Relaxed structures: Pnma TiSi(210) on Pm-3m MgAg(100)

2 cells of TiSi(210) on 9 of MgAg(100), with [001] along [010]; the film is strained by +1.2% and −1.2% in the plane and +0.3% along its normal. The learned potential PET-MAD placed the film on the substrate, for up to three pairs of terminations. DFT then relaxed up to 6 Å on each side of the interface, with the rest of the substrate held and the rest of the film rigid, and the same atoms of each slab alone.

The interface (36 Ag, 36 Mg, 40 Si and 40 Ti atoms), relaxed in r2SCAN+rVV10:
152
Lattice="9.8574 0 0 0 9.8574 0 0 0 38.4" pbc="T T F"
Mg -0.001 0 7.288
Mg 3.285 0 7.288
Mg 6.571 0 7.288
Mg -0.001 3.285 7.288
Mg 3.285 3.285 7.288
Mg 6.571 3.285 7.288
Mg -0.001 6.571 7.288
Mg 3.285 6.571 7.288
Mg 6.571 6.571 7.288
Ag 1.643 1.644 8.834
Ag 4.929 1.644 8.834
Ag 8.215 1.644 8.834
Ag 1.643 4.93 8.834
Ag 4.929 4.93 8.834
Ag 8.215 4.93 8.834
Ag 1.643 8.215 8.834
Ag 4.929 8.215 8.834
Ag 8.215 8.215 8.834
Mg 0 0 10.502
Mg 3.286 0 10.502
Mg 6.572 0 10.502
Mg 0 3.285 10.502
Mg 3.286 3.285 10.502
Mg 6.572 3.285 10.502
Mg 0 6.571 10.502
Mg 3.286 6.571 10.502
Mg 6.572 6.571 10.502
Ag 1.643 1.643 12.101
Ag 4.929 1.643 12.101
Ag 8.214 1.643 12.101
Ag 1.643 4.929 12.101
Ag 4.929 4.929 12.101
Ag 8.214 4.929 12.101
Ag 1.643 8.214 12.101
Ag 4.929 8.214 12.101
Ag 8.214 8.214 12.101
Mg 0 0 13.744
Mg 3.286 0 13.744
Mg 6.572 0 13.744
Mg 0 3.286 13.744
Mg 3.286 3.286 13.744
Mg 6.572 3.286 13.744
Mg 0 6.572 13.744
Mg 3.286 6.572 13.744
Mg 6.572 6.572 13.744
Ag 4.923 1.63 15.305
Ag 4.921 4.896 15.31
Ag 8.371 4.855 15.434
Ag 4.936 8.259 15.354
Ag 1.535 1.607 15.458
Ag 8.361 1.615 15.469
Ag 1.5 4.89 15.45
Ag 1.499 8.284 15.489
Ag 8.354 8.295 15.481
Mg 6.603 6.51 16.763
Mg 3.261 6.575 16.809
Mg 6.605 0.017 16.923
Mg 3.25 3.316 16.859
Mg 6.619 3.303 16.884
Mg 3.259 9.819 16.963
Mg 0.01 6.564 17.207
Mg 0.03 3.208 17.405
Mg 0.031 0.053 17.558
Ag 4.943 1.677 18.246
Ag 4.883 5.042 18.31
Ag 5.014 8.065 18.444
Ag 7.88 8.036 18.536
Ag 8.012 4.978 18.647
Ag 1.929 5.005 18.707
Ag 1.978 8.013 18.708
Ag 7.8 1.744 18.834
Ag 2.133 1.764 18.806
Si 9.851 4.273 20.403
Si 3.916 9.18 20.437
Si 8.941 9.238 20.444
Si 4.947 4.193 20.599
Ti 0.122 1.727 20.815
Ti 3.832 6.607 20.754
Ti 8.792 6.669 20.82
Ti 5.061 1.678 20.865
Si 1.425 6.02 21.229
Si 6.368 6 21.183
Ti 6.321 8.572 21.239
Si 7.444 1.044 21.298
Si 2.518 1.071 21.274
Ti 7.492 3.65 21.286
Ti 2.55 3.651 21.28
Ti 1.4 8.617 21.367
Si 3.881 2.032 23.029
Si 8.817 2.032 23.011
Si 0.065 6.96 23.025
Si 4.997 6.953 22.978
Ti 0.1 4.372 23.07
Ti 3.839 9.282 23.1
Ti 8.783 9.298 23.112
Ti 5.035 4.38 23.169
Ti 1.357 1.437 23.633
Ti 6.289 1.435 23.647
Ti 2.591 6.361 23.623
Ti 7.514 6.363 23.627
Si 2.476 3.784 23.804
Si 7.412 3.78 23.805
Si 1.467 8.703 23.839
Si 6.394 8.703 23.784
Si 3.917 4.754 25.435
Si 8.857 4.755 25.413
Si 0.01 9.684 25.429
Si 4.947 9.679 25.414
Ti 3.837 2.165 25.569
Ti 8.766 2.165 25.569
Ti 0.099 7.095 25.569
Ti 5.027 7.095 25.569
Ti 1.376 4.157 26.073
Ti 6.305 4.157 26.073
Ti 2.561 9.086 26.072
Ti 7.49 9.086 26.072
Si 1.445 1.575 26.211
Si 6.373 1.575 26.211
Si 2.493 6.505 26.212
Si 7.422 6.505 26.212
Si 4.921 2.511 27.829
Si 9.849 2.511 27.829
Si 3.945 7.439 27.831
Si 8.873 7.439 27.831
Ti 3.816 4.862 28.004
Ti 8.744 4.862 28.004
Ti 0.118 9.791 28.004
Ti 5.047 9.791 28.004
Ti 2.547 1.911 28.527
Ti 7.475 1.911 28.527
Ti 1.39 6.839 28.527
Ti 6.318 6.839 28.527
Si 1.399 4.256 28.609
Si 6.328 4.256 28.609
Si 2.537 9.185 28.61
Si 7.466 9.185 28.61
Ti 0.09 2.584 30.328
Ti 5.019 2.584 30.328
Ti 3.849 7.513 30.33
Ti 8.777 7.513 30.33
Si 3.862 0.259 30.464
Si 8.791 0.259 30.464
Si 0.073 5.187 30.46
Si 5.002 5.187 30.46
Ti 2.586 4.555 30.769
Ti 7.515 4.555 30.769
Ti 1.349 9.484 30.77
Ti 6.278 9.484 30.77
Si 2.47 2.029 31.195
Si 7.398 2.029 31.195
Si 1.469 6.961 31.193
Si 6.397 6.961 31.193

The strained slab of Pnma TiSi(210) alone (40 Si and 40 Ti atoms), relaxed in r2SCAN+rVV10:
80
Lattice="9.8574 0 0 0 9.8574 0 0 0 24" pbc="T T F"
Si 0.008 4.205 6.637
Si 4.937 4.205 6.637
Si 3.973 9.134 6.637
Si 8.902 9.134 6.637
Ti 0.152 1.678 7.032
Ti 5.081 1.678 7.032
Ti 3.829 6.607 7.032
Ti 8.758 6.607 7.032
Si 2.559 1.049 7.327
Si 7.488 1.049 7.327
Si 1.422 5.978 7.327
Si 6.351 5.978 7.327
Ti 2.57 3.646 7.483
Ti 7.498 3.646 7.483
Ti 1.411 8.575 7.483
Ti 6.34 8.575 7.483
Si 3.878 1.994 9.187
Si 8.806 1.994 9.187
Si 0.104 6.923 9.187
Si 5.032 6.923 9.187
Ti 0.115 4.334 9.3
Ti 5.044 4.334 9.3
Ti 3.866 9.262 9.3
Ti 8.795 9.262 9.3
Ti 1.368 1.394 9.796
Ti 6.296 1.394 9.796
Ti 2.614 6.323 9.797
Ti 7.543 6.323 9.797
Si 2.49 3.741 9.993
Si 7.419 3.741 9.993
Si 1.491 8.669 9.993
Si 6.42 8.669 9.993
Si 3.945 4.699 11.604
Si 8.873 4.699 11.604
Si 0.038 9.628 11.604
Si 4.966 9.628 11.604
Ti 3.86 2.107 11.747
Ti 8.789 2.107 11.747
Ti 0.121 7.036 11.747
Ti 5.05 7.036 11.747
Ti 2.584 9.028 12.25
Ti 7.512 9.028 12.25
Ti 1.399 4.099 12.251
Ti 6.328 4.099 12.251
Si 1.467 1.517 12.389
Si 6.396 1.517 12.389
Si 2.516 6.446 12.39
Si 7.445 6.446 12.39
Si 0.015 2.453 14.007
Si 4.943 2.453 14.007
Si 3.967 7.381 14.009
Si 8.896 7.381 14.009
Ti 3.838 4.804 14.182
Ti 8.767 4.804 14.182
Ti 0.141 9.733 14.182
Ti 5.069 9.733 14.182
Ti 2.569 1.852 14.705
Ti 7.498 1.852 14.705
Ti 1.412 6.78 14.705
Ti 6.341 6.78 14.705
Si 1.422 4.198 14.787
Si 6.35 4.198 14.787
Si 2.56 9.127 14.788
Si 7.489 9.127 14.788
Ti 0.113 2.526 16.506
Ti 5.041 2.526 16.506
Ti 3.871 7.455 16.508
Ti 8.8 7.455 16.508
Si 3.885 0.201 16.642
Si 8.814 0.201 16.642
Si 0.096 5.129 16.638
Si 5.025 5.129 16.638
Ti 2.608 4.496 16.947
Ti 7.537 4.496 16.947
Ti 1.372 9.426 16.948
Ti 6.301 9.426 16.948
Si 2.492 1.971 17.373
Si 7.421 1.971 17.373
Si 1.491 6.903 17.371
Si 6.42 6.903 17.371

The interface (36 Ag, 36 Mg, 40 Si and 40 Ti atoms), relaxed in r2SCAN+rVV10:
152
Lattice="9.8574 0 0 0 9.8574 0 0 0 38.4" pbc="T T F"
Ag 1.641 1.643 7.138
Ag 4.927 1.643 7.138
Ag 8.213 1.643 7.138
Ag 1.641 4.929 7.138
Ag 4.927 4.929 7.138
Ag 8.213 4.929 7.138
Ag 1.641 8.215 7.138
Ag 4.927 8.215 7.138
Ag 8.213 8.215 7.138
Mg 3.285 -0.001 8.683
Mg 6.57 -0.001 8.683
Mg 9.856 -0.001 8.683
Mg 3.285 3.285 8.683
Mg 6.57 3.285 8.683
Mg 9.856 3.285 8.683
Mg 3.285 6.571 8.683
Mg 6.57 6.571 8.683
Mg 9.856 6.571 8.683
Ag 1.641 1.644 10.348
Ag 4.927 1.644 10.348
Ag 8.213 1.644 10.348
Ag 1.641 4.93 10.348
Ag 4.927 4.93 10.348
Ag 8.213 4.93 10.348
Ag 1.641 8.215 10.348
Ag 4.927 8.215 10.348
Ag 8.213 8.215 10.348
Mg 0 0 11.964
Mg 3.286 0 11.964
Mg 6.572 0 11.964
Mg 0 3.286 11.964
Mg 3.286 3.286 11.964
Mg 6.572 3.286 11.964
Mg 0 6.572 11.964
Mg 3.286 6.572 11.964
Mg 6.572 6.572 11.964
Ag 1.643 1.643 13.607
Ag 4.929 1.643 13.607
Ag 8.214 1.643 13.607
Ag 1.643 4.929 13.607
Ag 4.929 4.929 13.607
Ag 8.214 4.929 13.607
Ag 1.643 8.214 13.607
Ag 4.929 8.214 13.607
Ag 8.214 8.214 13.607
Mg 0.027 0.036 15.22
Mg 3.251 0.01 15.199
Mg 6.576 0 15.187
Mg 6.539 3.289 15.224
Mg 3.256 6.545 15.212
Mg 0.026 6.551 15.203
Mg 6.575 6.574 15.211
Mg 0.074 3.284 15.27
Mg 3.258 3.3 15.278
Ag 8.298 8.255 16.712
Ag 4.876 1.551 16.784
Ag 8.243 4.887 16.78
Ag 1.665 8.223 16.813
Ag 4.831 8.178 16.758
Ag 8.276 1.71 16.859
Ag 4.88 5.024 16.902
Ag 1.629 1.564 16.976
Ag 1.664 5.003 16.971
Mg 6.464 3.256 18.312
Mg 6.684 6.65 18.35
Mg 6.589 9.789 18.255
Mg 3.349 3.16 18.444
Mg 9.765 6.718 18.438
Mg 9.734 0.133 18.637
Mg 0.02 3.456 18.615
Mg 3.361 9.681 18.591
Mg 3.3 6.478 18.723
Si 1.15 8.359 20.485
Si 5.96 8.352 20.534
Si 1.971 3.454 20.68
Si 6.995 3.428 20.788
Ti 2.121 0.944 20.95
Ti 7.118 0.899 20.959
Ti 0.96 5.81 20.965
Ti 5.824 5.782 20.968
Si 8.408 5.223 21.241
Si 4.558 0.294 21.289
Ti 8.368 7.779 21.303
Si 9.511 0.24 21.397
Ti 4.577 2.856 21.415
Si 3.452 5.193 21.353
Ti 3.461 7.8 21.449
Ti 9.492 2.844 21.513
Si 5.915 1.226 23.129
Si 2.114 6.16 23.142
Si 7.054 6.158 23.112
Si 1.001 1.222 23.155
Ti 0.974 8.492 23.194
Ti 5.886 8.499 23.203
Ti 2.139 3.565 23.277
Ti 7.08 3.566 23.326
Ti 3.408 0.627 23.745
Ti 9.56 5.556 23.742
Ti 8.326 0.635 23.757
Ti 4.639 5.563 23.75
Si 4.524 2.976 23.936
Si 3.515 7.905 23.944
Si 8.444 7.909 23.887
Si 9.46 2.97 23.973
Si 2.054 8.884 25.539
Si 6.991 8.88 25.53
Si 1.041 3.957 25.567
Si 5.957 3.953 25.57
Ti 0.951 1.365 25.693
Ti 5.88 1.365 25.693
Ti 2.141 6.295 25.694
Ti 7.07 6.295 25.694
Ti 3.419 3.357 26.197
Ti 8.348 3.357 26.197
Ti 4.604 8.287 26.196
Ti 9.532 8.287 26.196
Si 3.487 0.776 26.335
Si 8.416 0.776 26.335
Si 4.536 5.705 26.336
Si 9.465 5.705 26.336
Si 2.035 1.711 27.953
Si 6.963 1.711 27.953
Si 1.059 6.639 27.955
Si 5.987 6.639 27.955
Ti 0.929 4.062 28.129
Ti 5.858 4.062 28.129
Ti 2.161 8.991 28.128
Ti 7.089 8.991 28.128
Ti 4.589 1.111 28.651
Ti 9.518 1.111 28.651
Si 3.442 3.456 28.733
Si 8.37 3.456 28.733
Ti 3.432 6.039 28.651
Ti 8.361 6.039 28.651
Si 4.58 8.386 28.734
Si 9.509 8.386 28.734
Ti 2.132 1.784 30.453
Ti 7.061 1.784 30.453
Ti 0.963 6.713 30.454
Ti 5.891 6.713 30.454
Si 2.116 4.387 30.585
Si 7.045 4.387 30.585
Si 0.976 9.317 30.588
Si 5.905 9.317 30.588
Ti 4.628 3.755 30.893
Ti 9.557 3.755 30.893
Ti 3.392 8.684 30.894
Ti 8.321 8.684 30.894
Si 4.512 1.229 31.319
Si 9.441 1.229 31.319
Si 3.511 6.161 31.317
Si 8.44 6.161 31.317
